Relaxed point defects in Sc2SeS2 (Immm)

Each is one defect in a periodic cell, named by the atoms that it adds and removes. Nearby atoms may have rearranged, and its site needn't be the most stable one. Unless it was free, the lattice is the bulk crystal's, which may come from another functional.

Si in place of one Sc atom (S20Sc19Se10Si, charge -1), loosely relaxed in HSE06:
50
Lattice="-3.7648 10.2249 0 -5.6473 -7.6687 -5.9292 -9.4121 -2.5562 5.9292" pbc="T T T"
Sc -5.662 -2.587 -3.99
Sc -9.419 -2.525 -3.998
Si -9.42 2.555 -3.85
S -9.425 -5.099 -3.687
S -5.665 -5.146 -3.664
S -9.419 0.027 -3.668
S -5.668 -0.021 -3.705
S -11.275 -7.661 -2.294
S -11.308 -2.558 -2.26
S -7.539 -2.558 -2.262
S -3.768 -2.562 -2.271
S -11.229 2.561 -2.318
S -7.612 2.553 -2.319
Sc -11.297 -5.115 -1.962
Sc -7.527 -5.109 -1.968
Sc -15.076 0.014 -1.95
Sc -11.286 0.005 -1.967
Sc -7.552 0 -1.974
Sc -7.563 5.116 -1.963
Sc -3.78 0.009 -1.949
Se -13.186 -5.13 -0.009
Se -9.418 -5.128 -0.014
Se -16.91 0.009 -0.04
Se -13.166 0.016 -0.019
Se -9.422 -0.004 -0.004
Se -5.676 0.043 -0.017
Se -1.935 -0.02 -0.046
Se -9.426 5.11 -0.001
Se -5.662 5.082 -0.013
Sc -11.297 -5.123 1.928
Sc -15.106 -0.019 1.862
Sc -11.305 -0.018 1.929
Sc -7.537 -0.011 1.926
Sc -3.735 0 1.864
Sc -11.305 5.109 1.934
Sc -7.542 5.114 1.93
S -11.299 -2.563 2.244
S -7.554 -2.56 2.243
S -15.079 2.554 2.239
S -11.308 2.552 2.243
S -7.546 2.554 2.24
S -7.533 7.665 2.233
S -13.211 0.003 3.639
S -9.418 0.002 3.667
S -13.181 5.104 3.669
S -9.416 5.106 3.665
Sc -9.425 -2.554 4.031
Sc -13.2 2.545 3.971
Sc -9.422 2.555 3.981
Se -11.307 2.544 5.912

P in place of one S atom (PS19Sc20Se10, charge +1, atomic moments summing to 1.1 μB), relaxed in r2SCAN:
50
Lattice="-3.7648 10.2249 0 -5.6473 -7.6687 -5.9292 -9.4121 -2.5562 5.9292" pbc="T T T"
Sc -9.49 2.532 -4.083
Sc -9.394 -2.582 -3.995
Sc -5.642 -2.574 -4.011
S -9.412 -5.126 -3.687
S -5.617 -5.149 -3.674
S -9.398 -0.006 -3.719
S -5.679 0.019 -3.716
S -3.768 -2.504 -2.251
S -11.279 2.534 -2.267
S -11.289 -7.675 -2.249
S -11.275 -2.558 -2.241
S -7.51 -2.606 -2.243
Sc -7.539 -0.095 -1.95
Sc -15.068 0 -1.97
Sc -11.286 -0.014 -1.987
Sc -3.778 0.027 -1.993
P -7.538 2.564 -1.982
Sc -11.287 -5.112 -1.93
Sc -7.526 -5.142 -1.948
Sc -7.522 5.212 -1.895
Se -13.174 -5.115 -0.001
Se -9.402 -5.126 0
Se -16.942 0.004 0.028
Se -13.156 0.003 -0.029
Se -1.903 0.007 -0.028
Se -9.403 0.073 -0.03
Se -5.661 0.138 -0.034
Se -9.403 5.051 -0.001
Se -5.641 5.071 0.003
Se -1.881 5.076 -0.003
Sc -14.972 0.002 1.845
Sc -11.289 -5.119 1.926
Sc -11.27 0.012 1.933
Sc -7.526 0.009 1.943
Sc -3.775 -0.001 1.93
Sc -11.296 5.099 1.942
Sc -7.525 5.097 1.956
S -7.533 -2.552 2.218
S -11.288 -2.544 2.217
S -11.296 2.558 2.237
S -7.541 7.667 2.21
S -15.083 2.541 2.251
S -7.53 2.556 2.254
S -13.181 0.011 3.659
S -9.404 0.001 3.684
S -13.176 5.115 3.688
S -9.411 5.115 3.694
Sc -9.411 -2.55 3.961
Sc -13.175 2.57 3.982
Sc -9.414 2.564 3.996

P in place of one S atom (PS19Sc20Se10, charge +3), loosely relaxed in r2SCAN:
50
Lattice="-3.7648 10.2249 0 -5.6473 -7.6687 -5.9292 -9.4121 -2.5562 5.9292" pbc="T T T"
Sc -9.479 2.559 -4.255
Sc -9.378 -2.7 -4.062
Sc -5.625 -2.71 -4.147
S -5.771 0.098 -3.87
S -9.379 -5.17 -3.672
S -9.203 0.026 -3.74
S -5.492 -5.223 -3.609
P -7.456 0.914 -2.841
S -7.444 -2.802 -2.395
S -3.84 -2.413 -2.289
S -11.159 2.484 -2.333
S -11.235 -7.641 -2.166
S -11.169 -2.514 -2.237
Sc -15.058 0.038 -2.052
Sc -3.818 0.12 -1.971
Sc -7.47 -5.274 -1.903
Sc -11.244 -5.077 -1.916
Sc -11.279 0.001 -1.917
Sc -7.521 5.425 -1.807
Sc -7.642 -0.861 -1.01
Se -16.959 0.095 -0.129
Se -13.158 0.062 -0.063
Se -1.931 0.082 -0.076
Se -9.385 -5.125 0.004
Se -13.17 -5.003 -0.021
Se -9.372 5.006 0.032
Se -5.639 5.166 0.03
Se -5.621 0.173 0.089
Se -9.493 0.38 0.136
Sc -15.012 0.119 1.693
Sc -11.29 -5.056 1.908
Sc -11.302 5.156 1.947
Sc -3.739 -0.015 1.979
Sc -11.363 0.078 2.021
Sc -7.503 5.14 1.999
S -7.55 -2.45 2.105
S -11.384 -2.479 2.187
Sc -7.525 0.133 2.161
S -7.461 7.68 2.209
S -15.182 2.592 2.302
S -11.345 2.621 2.259
S -7.497 2.624 2.289
S -13.351 0.069 3.646
S -13.204 5.185 3.676
S -9.422 5.179 3.698
S -9.47 0.063 3.754
Sc -9.452 -2.495 3.865
Sc -13.226 2.634 3.969
Sc -9.434 2.641 3.967
Se -11.302 2.501 5.886

P in place of one S atom (PS19Sc20Se10, atomic moments summing to 0.5 μB), relaxed in r2SCAN:
50
Lattice="-3.7648 10.2249 0 -5.6473 -7.6687 -5.9292 -9.4121 -2.5562 5.9292" pbc="T T T"
Sc -9.393 -2.566 -3.994
Sc -5.649 -2.563 -3.998
Sc -9.382 2.543 -4.028
S -9.414 -5.121 -3.695
S -5.632 -5.126 -3.692
S -9.41 -0.005 -3.699
S -5.66 0.006 -3.696
S -11.285 -2.562 -2.254
S -3.76 -2.524 -2.258
S -11.254 2.543 -2.261
S -11.283 -7.671 -2.248
S -7.518 -2.592 -2.244
P -7.524 2.553 -2.055
Sc -7.526 -5.126 -1.954
Sc -15.064 0.003 -1.954
Sc -11.289 -0.008 -1.951
Sc -3.768 0.017 -1.962
Sc -11.298 -5.113 -1.949
Sc -7.538 -0.043 -1.939
Sc -7.519 5.154 -1.933
Se -13.174 -5.111 -0.001
Se -9.41 -5.117 -0.015
Se -16.942 -0.002 -0.026
Se -13.182 0.002 -0.019
Se -9.42 -0.028 0.005
Se -5.64 0.034 -0.01
Se -1.873 -0.003 -0.009
Se -9.417 5.135 -0.005
Se -5.634 5.115 0.003
Sc -11.286 -5.115 1.93
Sc -15.08 0.003 1.9
Sc -11.302 0 1.931
Sc -7.523 -0.005 1.935
Sc -3.754 -0.008 1.931
Sc -11.294 5.11 1.928
Sc -7.529 5.105 1.931
S -7.533 -2.554 2.224
S -11.298 -2.548 2.229
S -15.062 2.561 2.227
S -11.298 2.558 2.237
S -7.532 2.554 2.226
S -7.527 7.667 2.231
S -13.207 0.01 3.673
S -9.41 0.003 3.678
S -13.17 5.117 3.682
S -9.409 5.112 3.678
Sc -9.413 -2.55 3.974
Sc -13.183 2.57 3.978
Sc -9.405 2.561 3.98
Se -11.292 2.549 5.913

P in place of one S atom (PS39Sc40Se20, charge -1), relaxed in r2SCAN:
100
Lattice="-7.5297 0 -11.8585 -7.5297 0 11.8585 -1.8824 12.7811 5.9292" pbc="T T T"
Sc -7.489 0 -9.868
S -7.552 2.57 -9.621
S -9.435 -0.001 -8.16
P -5.649 -0.001 -8.102
Sc -9.406 2.552 -7.86
Se -7.54 2.6 -5.92
Se -7.529 7.664 -5.926
Sc -9.409 2.556 -3.993
Sc -5.65 2.556 -4.003
Sc -9.408 7.672 -3.982
S -9.412 0 -3.678
S -5.642 0 -3.683
S -9.417 5.11 -3.676
S -5.64 5.111 -3.678
S -9.435 10.21 -3.696
S -7.53 7.657 -2.252
S -11.295 2.557 -2.243
S -7.528 2.558 -2.249
S -3.768 2.558 -2.249
S -11.301 7.664 -2.244
Sc -7.529 10.263 -1.965
Sc -7.53 0 -1.931
Sc -3.754 0 -1.93
Sc -11.293 5.111 -1.929
Sc -7.527 5.118 -1.94
Sc -3.762 5.112 -1.934
Sc -11.286 10.226 -1.933
Se -9.403 0 -0.003
Se -5.646 0.001 -0.001
Se -1.889 0 -0.002
Se -13.177 5.117 0.006
Se -9.41 5.126 0.001
Se -5.646 5.113 0.003
Se -13.179 10.22 0.003
Se -9.421 10.182 0.009
Se -5.635 10.181 0.006
Sc -7.544 0 1.934
Sc -3.755 0 1.935
Sc -11.298 5.109 1.949
Sc -7.533 5.115 1.936
Sc -3.764 5.115 1.938
Sc -11.29 10.227 1.935
Sc -7.528 10.229 1.922
Sc -3.769 10.228 1.931
Sc -11.338 0.001 1.988
Sc -15.058 5.11 1.95
S -11.269 2.57 2.236
S -7.527 2.559 2.252
S -3.765 2.559 2.253
S -15.062 7.672 2.25
S -11.289 7.67 2.252
S -7.525 7.668 2.251
S -3.762 7.668 2.255
S -9.393 -0.001 3.698
S -5.649 -0.001 3.676
S -13.179 5.123 3.68
S -9.406 5.116 3.686
S -5.649 5.112 3.681
S -1.89 5.116 3.687
S -13.175 10.222 3.685
S -9.406 10.224 3.678
S -5.65 10.223 3.678
Sc -13.175 2.515 3.966
Sc -9.417 2.552 3.997
Sc -5.646 2.552 3.997
Sc -13.175 7.661 3.991
Sc -9.409 7.668 3.994
Sc -5.645 7.668 3.996
Sc -1.879 7.668 3.998
Sc -13.173 12.779 4.018
Se -11.284 2.598 5.939
Se -7.526 2.562 5.933
Se -3.77 2.56 5.935
Se -11.29 7.656 5.928
Se -7.528 7.667 5.933
Se -3.767 7.655 5.931
Se -15.059 12.78 5.923
Sc -9.418 2.555 7.863
Sc -5.649 2.552 7.875
Sc -13.181 7.672 7.874
Sc -9.415 7.667 7.866
Sc -5.646 7.666 7.868
S -9.404 0 8.18
S -5.644 0 8.185
S -9.405 5.113 8.185
S -5.646 5.111 8.184
S -13.151 10.211 8.165
S -9.406 10.221 8.179
S -5.646 10.221 8.181
S -7.534 2.559 9.615
S -11.29 7.665 9.613
S -7.531 7.668 9.611
Sc -7.526 -0.001 9.948
Sc -7.526 5.111 9.931
Sc -11.295 10.226 9.923
Sc -7.526 10.226 9.925
Se -9.413 5.125 11.861
Se -9.406 10.22 11.862
Sc -7.529 10.229 13.804
S -9.416 10.223 15.542

P in place of one S atom (PS39Sc40Se20, charge +2, atomic moments summing to 0.6 μB), relaxed in r2SCAN:
100
Lattice="-7.5297 0 -11.8585 -7.5297 0 11.8585 -1.8824 12.7811 5.9292" pbc="T T T"
S -7.506 2.523 -9.594
S -8.714 0.009 -7.799
Sc -9.363 2.652 -7.812
Se -7.531 7.654 -5.967
Se -7.555 2.959 -5.861
Sc -9.439 12.728 -4.222
Sc -9.426 2.584 -3.99
Sc -5.651 2.596 -3.979
Sc -9.416 7.647 -4.048
S -5.648 0.004 -3.764
S -9.428 5.115 -3.67
S -5.639 5.139 -3.675
S -9.436 10.191 -3.744
S -11.316 2.545 -2.264
S -7.536 2.546 -2.252
S -3.76 2.561 -2.262
S -11.3 7.653 -2.271
S -7.537 7.652 -2.284
Sc -11.287 0 -2.04
Sc -3.774 0.003 -2.039
Sc -7.58 10.15 -1.967
Sc -11.298 5.097 -1.941
Sc -7.537 5.107 -1.934
Sc -3.759 5.133 -1.949
Sc -11.267 10.132 -1.943
P -8.468 12.774 -1.654
Se -9.37 0.009 -0.083
Se -5.683 0 -0.074
Se -5.67 10.363 -0.052
Se -13.148 0 -0.014
Se -1.922 0.004 -0.027
Se -13.18 5.093 -0.024
Se -9.42 5.066 -0.001
Se -5.645 5.074 -0.014
Se -9.384 10.072 0.001
Se -13.158 10.307 -0.041
Sc -11.124 0.008 1.741
Sc -3.931 0.007 1.748
Sc -7.529 0.002 1.924
Sc -15.05 5.101 1.896
Sc -11.305 5.082 1.91
Sc -7.529 5.094 1.922
Sc -3.766 5.091 1.897
Sc -11.313 10.197 1.928
Sc -7.498 10.196 1.932
Sc -3.763 10.211 1.884
S -7.533 2.543 2.234
S -15.053 7.669 2.209
S -11.292 7.652 2.215
S -7.525 7.653 2.222
S -3.767 7.658 2.203
S -11.286 12.779 2.16
S -11.401 2.47 2.316
S -3.677 2.482 2.286
S -9.428 0 3.629
S -1.883 5.135 3.64
S -13.187 10.233 3.649
S -9.41 10.222 3.647
S -13.178 5.138 3.658
S -9.432 5.093 3.66
S -5.633 5.092 3.655
S -5.63 10.223 3.651
Sc -9.407 12.774 3.864
Sc -9.429 2.548 3.981
Sc -5.636 2.553 3.976
Sc -5.638 7.649 3.963
Sc -13.179 7.679 3.965
Sc -9.414 7.654 3.969
Sc -1.88 7.689 3.951
Sc -13.243 2.645 4.102
Se -11.313 2.434 5.925
Se -3.756 2.464 5.909
Se -7.533 2.561 5.901
Se -11.3 7.711 5.905
Se -7.527 7.692 5.9
Se -3.766 7.656 5.891
Sc -9.41 2.578 7.844
Sc -5.66 2.577 7.834
Sc -13.183 7.686 7.823
Sc -9.415 7.681 7.834
Sc -5.649 7.679 7.817
S -9.405 0.004 8.137
S -5.653 0.002 8.134
S -9.409 10.237 8.143
S -9.415 5.125 8.151
S -5.639 5.124 8.152
S -13.243 10.303 8.174
S -5.577 10.297 8.18
S -7.531 2.56 9.588
S -11.309 7.693 9.578
S -7.518 7.684 9.571
S -7.51 12.779 9.561
Sc -7.527 0.006 9.838
Sc -7.528 5.125 9.894
Sc -11.302 10.229 9.889
Sc -7.522 10.222 9.889
Se -9.406 5.098 11.835
Se -9.41 10.231 11.815
Sc -7.538 10.212 13.749
S -9.417 10.237 15.496
